Relaxed structures from a DFT study of these cases:
- a Si dangling bond (backed by three O) with added F near the interface of SiO2 on the polar faces of 4H-SiC
- a Si dangling bond (backed by three O) near the interface of SiO2 on the polar faces of 4H-SiC

They can include metastable forms and reference structures, such as a clean host or a free molecule. Learned potentials proposed many of the starting structures, and made any amorphous part.

A periodic cell (C91FH8O63Si120, charge -1), relaxed in r2SCAN:
283
Lattice="11.0972 0 0 -0.4268 11.089 0 -0.8096 0.6209 25.9901" pbc="T T T"
C 4.053 4.618 0.499
C 4.929 1.617 0.643
C 3.161 7.609 0.616
C 7.953 1.024 0.74
C 0.959 5.285 0.719
C 6.149 6.849 0.692
C 8.27 9.013 0.694
C 10.845 0.096 0.767
C 1.878 2.368 0.753
C 9.999 3.04 0.8
C 7.026 3.876 0.775
C 9.174 6.055 0.813
C 0.176 8.275 0.796
C 5.296 9.8 0.777
C 2.312 10.547 0.75
Si 3.621 2.883 1.223
Si 2.745 5.837 1.157
Si 6.589 2.16 1.345
Si 5.729 5.116 1.283
Si 7.844 7.309 1.344
Si 4.868 8.069 1.32
Si 1.89 8.805 1.331
Si 7.027 10.305 1.263
Si 1.453 0.647 1.372
Si 0.596 3.565 1.378
Si 8.728 4.307 1.391
Si -0.233 6.572 1.427
Si 9.976 9.485 1.37
Si 4.028 11.028 1.354
Si 9.627 1.349 1.496
C 2.745 5.829 3.118
C 6.59 2.139 3.233
C 3.616 2.884 3.156
C 5.723 5.099 3.188
C 7.87 7.307 3.229
C 4.872 8.059 3.208
C 1.901 8.792 3.223
C 7.029 10.298 3.186
C 4.031 11.022 3.235
C 1.465 0.655 3.255
C 9.597 1.374 3.331
C 0.615 3.596 3.258
C 8.729 4.346 3.263
C -0.225 6.559 3.283
C 9.995 9.507 3.254
Si 5.305 3.375 3.837
Si 2.337 4.112 3.814
Si 4.443 6.328 3.815
Si 1.493 7.059 3.844
Si 6.586 8.558 3.83
Si 6.167 0.416 3.855
Si 3.181 1.165 3.85
Si 0.207 1.882 3.916
Si 8.294 2.62 3.887
Si 10.442 4.832 3.887
Si 7.432 5.583 3.85
Si 9.577 7.791 3.883
Si 3.602 9.293 3.857
Si 0.615 10.013 3.873
Si 8.722 10.736 3.894
C 6.169 0.406 5.749
C 5.311 3.37 5.739
C 2.342 4.114 5.728
C 7.44 5.585 5.742
C 4.452 6.332 5.722
C 1.492 7.062 5.742
C 6.588 8.554 5.731
C 3.183 1.161 5.754
C 0.2 1.886 5.791
C 8.296 2.62 5.767
C 10.442 4.838 5.766
C 9.583 7.795 5.766
C 3.606 9.292 5.753
C 0.62 10.018 5.769
C 8.723 10.742 5.775
Si 1.481 0.657 6.401
Si 9.578 1.384 6.384
Si 6.584 2.127 6.375
Si 3.612 2.882 6.383
Si 0.639 3.618 6.379
Si 8.727 4.351 6.37
Si 5.728 5.1 6.358
Si 2.761 5.833 6.379
Si -0.217 6.567 6.369
Si 7.863 7.316 6.361
Si 4.883 8.056 6.367
Si 1.907 8.787 6.386
Si 10.01 9.52 6.397
Si 7.014 10.266 6.393
Si 4.036 11.015 6.387
C 8.733 4.35 8.246
C 5.728 5.104 8.24
C -0.21 6.574 8.245
C 7.864 7.324 8.236
C 1.482 0.661 8.289
C 9.579 1.383 8.255
C 6.583 2.119 8.257
C 3.615 2.877 8.282
C 0.646 3.62 8.256
C 2.76 5.833 8.276
C 4.888 8.056 8.262
C 1.909 8.789 8.276
C 10.013 9.527 8.28
C 7.016 10.271 8.284
C 4.036 11.012 8.283
Si 6.995 3.85 8.838
Si 9.165 6.107 8.83
Si 7.877 0.91 8.916
Si 4.885 1.643 8.94
Si 1.912 2.393 8.926
Si 10.042 3.099 8.853
Si 4.035 4.6 8.918
Si 1.055 5.339 8.914
Si 6.166 6.824 8.89
Si 3.191 7.558 8.918
Si 0.2 8.293 8.905
Si 8.299 9.038 8.906
Si 5.311 9.776 8.923
Si 2.335 10.515 8.918
Si -0.661 11.258 8.91
C 10.056 3.089 10.711
C 6.99 3.842 10.686
C 9.167 6.114 10.677
C 7.884 0.916 10.823
C 1.911 2.403 10.829
C 4.042 4.602 10.822
C 1.055 5.337 10.822
C 6.171 6.824 10.784
C 3.197 7.562 10.821
C 0.198 8.289 10.793
C 8.3 9.039 10.798
C 5.314 9.777 10.825
C 2.333 10.517 10.806
C -0.663 11.268 10.799
C 4.885 1.643 10.866
Si 8.737 4.349 11.111
Si 1.477 0.669 11.416
Si 5.777 5.086 11.393
Si -0.254 6.556 11.41
Si 7.886 7.293 11.398
Si 1.902 8.792 11.428
Si 10.018 9.537 11.404
Si 7.024 10.274 11.447
Si 9.592 1.421 11.46
Si 6.612 2.157 11.454
Si 3.606 2.893 11.504
Si 0.608 3.616 11.465
Si 2.769 5.838 11.461
Si 4.906 8.053 11.471
Si 4.029 10.991 11.489
C 8.746 4.334 12.832
C 1.484 0.671 13.269
C 5.823 5.073 13.265
C -0.28 6.531 13.311
C 7.906 7.266 13.29
C 1.885 8.79 13.301
C 10.023 9.555 13.268
C 7.026 10.277 13.329
C 9.592 1.45 13.432
C 6.629 2.17 13.376
C 0.572 3.621 13.414
C 2.791 5.854 13.359
C 4.925 8.047 13.407
C 4.03 10.973 13.411
C 3.59 2.912 13.457
Si 7.643 5.431 13.812
Si 8.362 2.877 13.895
Si 10.199 4.788 13.869
Si 4.565 6.288 13.932
Si 1.429 7.065 13.912
Si 9.599 7.815 13.866
Si 0.624 10.04 13.896
Si 8.735 10.775 13.936
Si 6.181 0.428 13.982
Si 3.172 1.14 13.971
Si 0.235 1.869 14.005
Si 5.357 3.404 13.959
Si 2.258 4.19 14.048
Si 6.668 8.524 13.971
Si 3.564 9.205 14.048
C 8.721 4.404 15.162
H 1.276 7.135 15.359
O 9.537 7.964 15.489
O 0.68 10.209 15.538
O 6.09 0.461 15.595
O 2.97 1.017 15.599
O 5.528 3.603 15.579
O 4.812 6.143 15.551
O 6.987 8.574 15.596
O 8.737 10.528 15.561
O 0.448 1.657 15.659
O 2.017 4.478 15.654
O 3.336 8.921 15.657
Si 1.543 0.54 16.235
H 8.7 4.449 16.249
Si 8.482 9.023 16.151
Si 5.223 4.89 16.525
Si 2.438 5.105 17.106
O 2.478 6.727 17.106
Si 3.113 8.225 17.133
Si 6.258 0.773 17.169
H 10.456 1.708 17.198
O 7.5 1.775 17.353
O 3.916 4.537 17.394
O 6.339 5.243 17.602
O 8.713 8.997 17.713
O 4.925 1.497 17.753
O 4.586 8.171 17.776
O 1.236 11.494 17.831
O 6.071 10.419 17.873
O 10.026 1.395 18.002
O 2.134 9.105 18.077
O 1.559 4.495 18.296
Si 8.673 2.168 18.418
O 8.877 3.761 18.418
O 8.736 6.398 18.368
Si 5.592 9.078 18.654
Si 8.378 7.862 18.842
Si 1.485 10.313 18.948
O 6.797 8.134 19.121
Si 4.633 2.261 19.165
Si 6.088 5.049 19.24
O 3.067 2.612 19.319
O 5.603 3.5 19.421
F -0.501 5.554 19.444
Si 9.018 5.061 19.454
O 0.07 9.97 19.629
Si 1.897 3.672 19.658
H 5.011 5.928 19.703
O 8.207 1.541 19.844
O 4.804 9.556 19.967
O 7.433 5.29 20.052
O 0.565 2.932 20.187
O 9.232 8.241 20.162
O 2.492 10.704 20.178
O 5.016 1.167 20.294
Si 10.068 9.493 20.718
Si 4.052 10.786 20.661
O 9.378 4.258 20.922
O 2.433 4.624 20.887
O 8.991 10.623 21.12
Si 8.716 0.988 21.264
Si -0.514 3.329 21.36
O 9.897 1.934 21.846
O 1.022 6.62 21.781
O -0.233 8.974 22.043
O 7.383 0.873 22.225
Si 1.61 5.16 22.176
O 4.509 10.665 22.218
O 0.42 4.086 22.508
Si 0.18 7.593 22.744
Si 5.632 11.502 23.051
O 9.938 6.78 23.206
O 2.495 5.45 23.522
O 5.234 1.554 23.826
O 1.126 7.895 24.041
O 8.781 4.458 24.127
O 4.139 3.686 24.238
O 5.06 5.982 24.306
O 3.926 8.178 24.265
O 6.673 8.232 24.278
O 2.369 10.101 24.328
O 8.695 10.39 24.333
O 6.137 10.632 24.313
O -0.01 11.241 24.335
O 2.629 1.571 24.364
O 9.776 2.059 24.378
Si 9.565 5.863 24.466
Si 3.664 5.155 24.594
Si 4.089 2.185 24.741
Si 2.424 8.543 24.75
Si 5.31 7.503 24.808
Si 7.308 9.663 24.826
Si 1.493 11.312 24.894
Si 9.625 11.634 24.888
Si 8.774 3.125 25.066
O 7.429 2.132 25.335
O -0.118 5.639 25.284
O 8.544 6.769 25.359
H 0.984 3.001 25.648
H 6.248 4.484 25.67
H -0.654 8.848 25.69
H 4.456 10.434 25.674

A periodic cell (C91FH8O63Si120, net moment 1 μB), relaxed in r2SCAN:
283
Lattice="11.0972 0 0 -0.4268 11.089 0 -0.8096 0.6209 25.9901" pbc="T T T"
C 4.06 4.624 0.513
C 4.931 1.625 0.648
C 3.158 7.609 0.607
C 7.956 1.027 0.743
C 0.96 5.289 0.72
C 6.152 6.855 0.693
C 8.27 9.02 0.691
C 2.315 10.551 0.745
C 10.847 0.105 0.761
C 1.883 2.375 0.752
C 10.004 3.045 0.795
C 7.03 3.88 0.777
C 9.173 6.059 0.818
C 0.176 8.28 0.791
C 5.296 9.806 0.774
Si 3.624 2.889 1.23
Si 2.746 5.842 1.16
Si 6.592 2.166 1.347
Si 5.735 5.123 1.292
Si 7.845 7.317 1.346
Si 4.867 8.075 1.316
Si 1.891 8.808 1.325
Si 7.027 10.31 1.264
Si 1.457 0.652 1.368
Si 0.6 3.569 1.379
Si 8.731 4.31 1.395
Si -0.232 6.578 1.428
Si 9.976 9.493 1.366
Si 4.028 11.034 1.353
Si 9.629 1.355 1.497
C 2.745 5.837 3.119
C 6.592 2.146 3.235
C 3.617 2.892 3.16
C 5.726 5.107 3.193
C 7.871 7.315 3.23
C 4.872 8.065 3.205
C 1.901 8.799 3.219
C 7.03 10.305 3.187
C 4.031 11.03 3.234
C 1.467 0.663 3.252
C 9.6 1.382 3.332
C 0.616 3.603 3.259
C 8.731 4.351 3.265
C -0.225 6.567 3.283
C 9.996 9.515 3.251
Si 3.182 1.173 3.85
Si 5.306 3.383 3.838
Si 2.337 4.121 3.816
Si 4.444 6.336 3.815
Si 1.493 7.068 3.843
Si 6.585 8.566 3.829
Si 6.167 0.423 3.854
Si 0.209 1.89 3.916
Si 8.295 2.628 3.889
Si 10.442 4.84 3.887
Si 7.434 5.591 3.852
Si 9.578 7.801 3.882
Si 3.602 9.301 3.854
Si 0.616 10.021 3.869
Si 8.723 10.745 3.893
C 6.169 0.415 5.749
C 5.311 3.38 5.74
C 2.341 4.124 5.731
C 7.441 5.595 5.744
C 4.452 6.341 5.722
C 1.492 7.072 5.741
C 6.588 8.563 5.73
C 3.183 1.171 5.754
C 0.201 1.896 5.792
C 8.296 2.631 5.769
C 10.442 4.848 5.767
C 9.584 7.806 5.766
C 3.606 9.302 5.752
C 0.621 10.028 5.767
C 8.723 10.753 5.776
Si 1.482 0.667 6.399
Si 9.579 1.395 6.384
Si 6.584 2.136 6.375
Si 3.612 2.891 6.383
Si 0.638 3.628 6.38
Si 8.727 4.361 6.371
Si 5.728 5.111 6.358
Si 2.761 5.843 6.378
Si -0.217 6.578 6.369
Si 7.864 7.327 6.36
Si 4.883 8.065 6.366
Si 1.907 8.797 6.384
Si 10.011 9.531 6.396
Si 7.014 10.276 6.391
Si 4.036 11.024 6.384
C 5.728 5.117 8.242
C -0.211 6.586 8.246
C 7.864 7.337 8.236
C 1.481 0.674 8.289
C 9.579 1.397 8.258
C 6.582 2.131 8.258
C 3.613 2.89 8.283
C 0.644 3.633 8.261
C 8.733 4.363 8.25
C 2.759 5.846 8.278
C 4.887 8.067 8.261
C 1.909 8.801 8.275
C 10.014 9.54 8.28
C 7.016 10.283 8.282
C 4.035 11.024 8.281
Si 6.994 3.862 8.838
Si 9.165 6.121 8.833
Si 7.877 0.921 8.917
Si 4.884 1.654 8.939
Si 1.911 2.405 8.927
Si 10.04 3.111 8.86
Si 4.035 4.613 8.918
Si 1.054 5.352 8.917
Si 6.168 6.837 8.892
Si 3.19 7.57 8.918
Si 0.203 8.305 8.905
Si 8.3 9.05 8.906
Si 5.31 9.787 8.92
Si 2.334 10.526 8.916
Si -0.66 11.272 8.911
C 10.054 3.1 10.727
C 6.987 3.858 10.687
C 9.165 6.131 10.682
C 7.881 0.931 10.821
C 1.907 2.42 10.83
C 4.04 4.62 10.822
C 1.051 5.353 10.827
C 6.172 6.842 10.787
C 3.195 7.576 10.822
C 0.199 8.303 10.793
C 8.3 9.054 10.796
C 5.31 9.792 10.817
C 2.328 10.531 10.803
C -0.665 11.287 10.797
C 4.881 1.658 10.864
Si 8.726 4.373 11.116
Si 1.471 0.686 11.42
Si 5.773 5.108 11.395
Si -0.26 6.576 11.423
Si 7.885 7.317 11.414
Si 1.899 8.809 11.437
Si 10.016 9.556 11.407
Si 7.02 10.291 11.446
Si 9.584 1.429 11.48
Si 6.609 2.173 11.455
Si 3.6 2.913 11.503
Si 0.605 3.635 11.48
Si 2.764 5.854 11.467
Si 4.902 8.074 11.475
Si 4.023 11.005 11.485
C 8.755 4.338 12.84
C 1.485 0.689 13.271
C 5.827 5.09 13.266
C -0.283 6.549 13.321
C 7.918 7.283 13.307
C 1.888 8.803 13.31
C 10.035 9.571 13.253
C 7.019 10.289 13.311
C 9.586 1.446 13.448
C 6.626 2.185 13.375
C 3.586 2.93 13.449
C 0.575 3.638 13.432
C 2.789 5.866 13.364
C 4.925 8.064 13.4
C 4.024 10.983 13.398
Si 7.642 5.458 13.828
Si 8.359 2.884 13.906
Si 5.347 3.42 13.95
Si 10.196 4.812 13.884
Si 4.56 6.314 13.928
Si 1.424 7.083 13.923
Si 9.605 7.86 13.913
Si 0.618 10.058 13.906
Si 6.176 0.436 13.967
Si 3.174 1.16 13.965
Si 0.224 1.881 14.014
Si 6.665 8.554 13.998
Si 8.722 10.75 13.986
Si 2.259 4.21 14.074
Si 3.567 9.221 14.065
C 8.711 4.42 15.166
H 1.284 7.143 15.37
O 4.787 6.17 15.547
O 9.617 8.041 15.509
O 0.713 10.233 15.544
O 8.707 10.42 15.547
O 6.027 0.472 15.57
O 2.986 1.056 15.594
O 5.477 3.622 15.569
O 6.929 8.601 15.593
O 0.452 1.676 15.663
O 2.047 4.497 15.694
O 3.362 8.934 15.682
Si 1.562 0.57 16.229
H 8.682 4.472 16.25
Si 8.428 8.874 16.366
Si 5.208 4.917 16.504
Si 6.231 0.788 17.129
Si 2.437 5.161 17.145
O 2.423 6.782 17.135
H -0.581 1.622 17.182
Si 3.118 8.257 17.166
O 7.626 1.578 17.261
O 8.258 7.437 17.43
O 3.936 4.643 17.455
O 6.394 5.208 17.529
O 5.06 1.758 17.699
O 1.693 0.477 17.822
O 8.542 9.718 17.829
O 4.574 8.107 17.851
O 5.75 10.478 17.912
O 10.173 1.385 18.054
O 2.195 9.196 18.117
Si 8.715 1.94 18.39
O 1.574 4.566 18.375
O 8.782 3.56 18.484
F 10.044 5.781 18.748
Si 8.235 8.378 18.725
Si 5.435 9.14 18.751
Si 1.499 10.408 18.955
Si 4.77 2.367 19.169
Si 6.183 5.136 19.157
O 3.201 2.7 19.305
O 6.744 8.451 19.366
O 5.731 3.613 19.534
Si 9.044 4.807 19.462
O 0.09 10.021 19.615
Si 2.007 3.691 19.683
H 5.189 6.071 19.67
O 8.205 1.349 19.807
O 7.628 5.5 19.8
O 9.278 8.242 19.961
O 4.556 9.544 20.028
O 5.106 1.188 20.221
O 0.704 2.876 20.199
O 2.429 10.915 20.204
Si 10.096 9.45 20.656
Si 3.99 10.89 20.676
O 9.71 4.375 20.859
O 2.51 4.614 20.942
O 9.027 10.552 21.177
Si 8.723 0.9 21.26
Si -0.359 3.246 21.375
O 9.871 1.946 21.761
O 0.972 6.507 21.773
O -0.218 8.876 21.956
O 7.404 0.868 22.233
Si 1.66 5.114 22.227
O 4.463 10.793 22.227
O 0.53 3.964 22.559
Si 0.176 7.534 22.726
Si 5.637 11.539 23.068
O 9.92 6.76 23.205
O 2.506 5.49 23.56
O 5.293 1.611 23.866
O 1.136 7.874 23.999
O 8.79 4.446 24.113
O 4.103 3.691 24.232
O 9.779 2.055 24.346
O 5.079 5.975 24.319
O 3.93 8.165 24.26
O 6.679 8.232 24.277
O 2.358 10.082 24.317
O 8.692 10.396 24.329
O 6.126 10.621 24.298
O -0.005 11.247 24.326
O 2.661 1.547 24.35
Si 9.554 5.857 24.477
Si 3.679 5.164 24.624
Si 2.421 8.526 24.735
Si 4.098 2.194 24.751
Si 5.318 7.504 24.811
Si 7.306 9.667 24.823
Si 1.5 11.303 24.887
Si 9.629 11.636 24.883
Si 8.786 3.118 25.063
O 7.454 2.115 25.34
O -0.121 5.65 25.284
O 8.525 6.753 25.363
H 0.993 3.01 25.646
H 6.255 4.492 25.673
H -0.656 8.852 25.685
H 4.456 10.439 25.671

A periodic cell (C91FH8O63Si120, net moment 1 μB), relaxed in r2SCAN:
283
Lattice="11.0972 0 0 -0.4268 11.089 0 -0.8096 0.6209 25.9901" pbc="T T T"
C 4.066 4.626 0.518
C 3.18 7.626 0.629
C 7.964 1.037 0.718
C 4.927 1.628 0.652
C 0.973 5.293 0.71
C 6.16 6.858 0.693
C 8.279 9.022 0.69
C 10.853 0.104 0.758
C 1.887 2.38 0.755
C 10.014 3.045 0.779
C 7.034 3.884 0.766
C 9.193 6.058 0.788
C 0.188 8.286 0.795
C 5.305 9.813 0.78
C 2.318 10.559 0.753
Si 3.626 2.896 1.234
Si 2.761 5.854 1.16
Si 6.592 2.169 1.333
Si 5.739 5.126 1.287
Si 7.854 7.321 1.336
Si 4.882 8.083 1.327
Si 1.901 8.818 1.334
Si 7.034 10.318 1.255
Si 1.459 0.658 1.37
Si 0.603 3.574 1.374
Si 8.739 4.31 1.373
Si -0.221 6.588 1.424
Si 9.983 9.496 1.366
Si 4.032 11.04 1.356
Si 9.635 1.359 1.483
C 2.752 5.839 3.118
C 6.599 2.145 3.224
C 3.622 2.892 3.161
C 8.739 4.353 3.249
C 5.734 5.106 3.189
C 7.882 7.312 3.22
C 4.883 8.067 3.212
C 1.908 8.802 3.225
C 10.003 9.516 3.249
C 7.039 10.307 3.179
C 4.037 11.03 3.236
C 1.471 0.664 3.252
C 9.605 1.383 3.32
C 0.622 3.605 3.253
C -0.217 6.567 3.276
Si 3.187 1.174 3.849
Si 5.312 3.382 3.833
Si 2.343 4.122 3.813
Si 7.441 5.59 3.844
Si 4.452 6.337 3.814
Si 1.502 7.07 3.842
Si 6.596 8.568 3.825
Si 6.173 0.424 3.85
Si 0.212 1.891 3.91
Si 8.301 2.628 3.877
Si 10.447 4.84 3.879
Si 9.585 7.802 3.878
Si 3.61 9.303 3.857
Si 0.621 10.023 3.87
Si 8.729 10.747 3.887
C 6.175 0.412 5.744
C 5.318 3.375 5.733
C 2.347 4.121 5.725
C 7.447 5.592 5.735
C 4.458 6.338 5.718
C 1.497 7.069 5.737
C 6.596 8.561 5.725
C 3.188 1.167 5.751
C 0.205 1.893 5.785
C 8.301 2.628 5.758
C 10.447 4.846 5.758
C 9.589 7.803 5.76
C 3.612 9.298 5.751
C 0.625 10.025 5.765
C 8.728 10.75 5.769
Si 1.486 0.663 6.396
Si 9.583 1.391 6.378
Si 6.591 2.132 6.369
Si 3.618 2.887 6.377
Si 0.644 3.624 6.372
Si 8.732 4.357 6.363
Si 5.735 5.106 6.351
Si 2.767 5.839 6.373
Si -0.212 6.574 6.363
Si 7.87 7.323 6.356
Si 4.89 8.062 6.362
Si 1.911 8.794 6.381
Si 10.015 9.527 6.392
Si 7.021 10.273 6.388
Si 4.042 11.02 6.383
C 9.581 1.388 8.249
C 0.648 3.626 8.248
C 8.735 4.356 8.238
C 5.732 5.11 8.232
C -0.209 6.581 8.237
C 7.867 7.331 8.231
C 1.483 0.667 8.283
C 6.587 2.123 8.251
C 3.619 2.882 8.273
C 2.764 5.841 8.268
C 4.893 8.063 8.255
C 1.91 8.796 8.269
C 10.014 9.533 8.275
C 7.019 10.277 8.279
C 4.04 11.017 8.277
Si 10.042 3.103 8.845
Si 6.998 3.854 8.832
Si 9.168 6.112 8.823
Si 7.88 0.913 8.915
Si 4.89 1.646 8.935
Si 1.916 2.397 8.917
Si 4.04 4.604 8.908
Si 1.058 5.345 8.902
Si 6.17 6.829 8.884
Si 3.195 7.566 8.908
Si 0.203 8.299 8.899
Si 8.301 9.044 8.905
Si 5.315 9.782 8.921
Si 2.338 10.52 8.912
Si -0.658 11.263 8.906
C 10.052 3.091 10.702
C 6.989 3.845 10.679
C 9.165 6.119 10.67
C 7.883 0.919 10.821
C 1.914 2.408 10.815
C 4.044 4.606 10.808
C 1.055 5.344 10.803
C 6.17 6.83 10.777
C 3.198 7.573 10.806
C 0.196 8.295 10.787
C 8.297 9.046 10.798
C 5.314 9.784 10.823
C 2.333 10.522 10.796
C -0.664 11.273 10.794
C 4.888 1.644 10.858
Si 8.731 4.356 11.104
Si 1.477 0.676 11.409
Si 0.604 3.622 11.445
Si 5.774 5.093 11.386
Si 2.77 5.85 11.436
Si -0.255 6.561 11.401
Si 7.883 7.3 11.396
Si 1.898 8.801 11.424
Si 10.014 9.544 11.406
Si 9.589 1.424 11.463
Si 6.611 2.162 11.456
Si 3.609 2.896 11.493
Si 4.903 8.063 11.467
Si 7.02 10.282 11.456
Si 4.024 10.996 11.491
C 8.749 4.33 12.826
C 1.484 0.674 13.253
C 5.826 5.077 13.256
C 2.797 5.863 13.319
C -0.28 6.53 13.298
C 7.906 7.266 13.286
C 1.878 8.794 13.294
C 10.019 9.556 13.271
C 7.02 10.281 13.345
C 9.59 1.447 13.429
C 6.629 2.173 13.378
C 3.598 2.91 13.439
C 0.571 3.622 13.369
C 4.923 8.054 13.4
C 4.021 10.972 13.411
Si 7.643 5.434 13.808
Si 8.364 2.875 13.896
Si 10.206 4.787 13.855
Si 4.559 6.296 13.915
Si 1.43 7.064 13.896
Si 9.6 7.814 13.863
Si 0.618 10.052 13.899
Si 6.163 0.436 13.997
Si 3.161 1.143 13.979
Si 0.235 1.879 13.995
Si 5.358 3.413 13.962
Si 2.262 4.19 13.98
Si 6.662 8.525 13.977
Si 8.732 10.776 13.956
Si 3.551 9.204 14.055
C 8.729 4.403 15.153
H 1.28 7.125 15.343
O 4.806 6.168 15.534
O 9.534 7.94 15.489
O 0.654 10.235 15.535
O 6.021 0.503 15.603
O 2.948 1.016 15.602
O 0.45 1.696 15.622
O 5.551 3.636 15.58
O 2.026 4.496 15.553
O 6.984 8.552 15.604
O 8.731 10.503 15.579
O 3.307 8.888 15.656
Si 1.496 0.581 16.237
H 8.717 4.437 16.24
Si 8.48 8.995 16.159
Si 5.191 4.918 16.516
Si 2.378 5.049 17.039
O 2.418 6.684 17.104
Si 3.03 8.192 17.13
Si 6.158 0.788 17.191
O 7.454 1.743 17.356
O 3.879 4.54 17.353
O 6.247 5.309 17.661
O 8.736 8.926 17.723
O 4.83 1.502 17.791
O 4.486 8.168 17.816
O 6.003 10.407 17.838
O 1.181 11.504 17.834
O 9.985 1.603 18.024
O 1.461 4.261 18.047
O 2.021 9.08 18.036
H -0.356 1.961 18.509
Si 8.547 2.176 18.465
O 8.61 3.797 18.591
Si 5.523 9.082 18.643
O 8.887 6.466 18.775
Si 1.427 10.301 18.93
Si 8.343 7.976 18.976
O 6.732 8.096 19.054
Si 4.396 2.292 19.182
Si 5.768 5.069 19.247
O 2.869 2.72 19.331
O 5.419 3.51 19.414
Si 8.569 5.084 19.582
H 4.685 5.964 19.642
O 0.001 10.009 19.624
Si 1.698 3.92 19.685
O 8.054 1.482 19.851
F 0.775 5.356 19.904
O 4.817 9.601 19.983
O 0.414 2.971 20.209
O 7.074 5.314 20.166
O 2.443 10.623 20.166
O 4.833 1.212 20.319
O 8.997 8.586 20.308
Si 3.99 10.795 20.668
O 9.526 4.804 20.831
Si 10.058 9.686 20.82
O 2.562 4.471 21.078
Si 8.633 1.162 21.319
Si -0.589 3.613 21.329
O 9.211 10.973 21.313
O 9.509 2.427 21.812
O 1.193 6.763 21.877
O -0.227 9.036 22.067
Si 1.662 5.226 22.188
O 4.466 10.669 22.222
O 7.322 0.901 22.261
O 0.342 4.278 22.509
Si 0.227 7.666 22.774
Si 5.58 11.49 23.071
O 9.987 6.817 23.196
O 2.457 5.467 23.616
O 5.201 1.523 23.88
O 8.824 4.468 24.106
O 1.089 7.998 24.123
O 9.796 2.041 24.344
O 4.165 3.7 24.253
O 5.066 5.989 24.314
O 3.935 8.19 24.268
O 6.694 8.216 24.284
O 8.694 10.386 24.328
O 6.121 10.602 24.307
O 0 11.211 24.336
O 2.591 1.615 24.382
Si 9.609 5.878 24.438
O 2.429 10.146 24.351
Si 3.669 5.163 24.613
Si 4.062 2.204 24.753
Si 5.316 7.508 24.807
Si 2.445 8.582 24.768
Si 7.309 9.659 24.82
Si 1.501 11.328 24.895
Si 9.636 11.621 24.878
Si 8.805 3.124 25.035
O 7.454 2.133 25.317
O -0.091 5.661 25.287
O 8.584 6.776 25.348
H 0.999 3.017 25.649
H 6.249 4.493 25.661
H -0.634 8.858 25.69
H 4.461 10.445 25.678
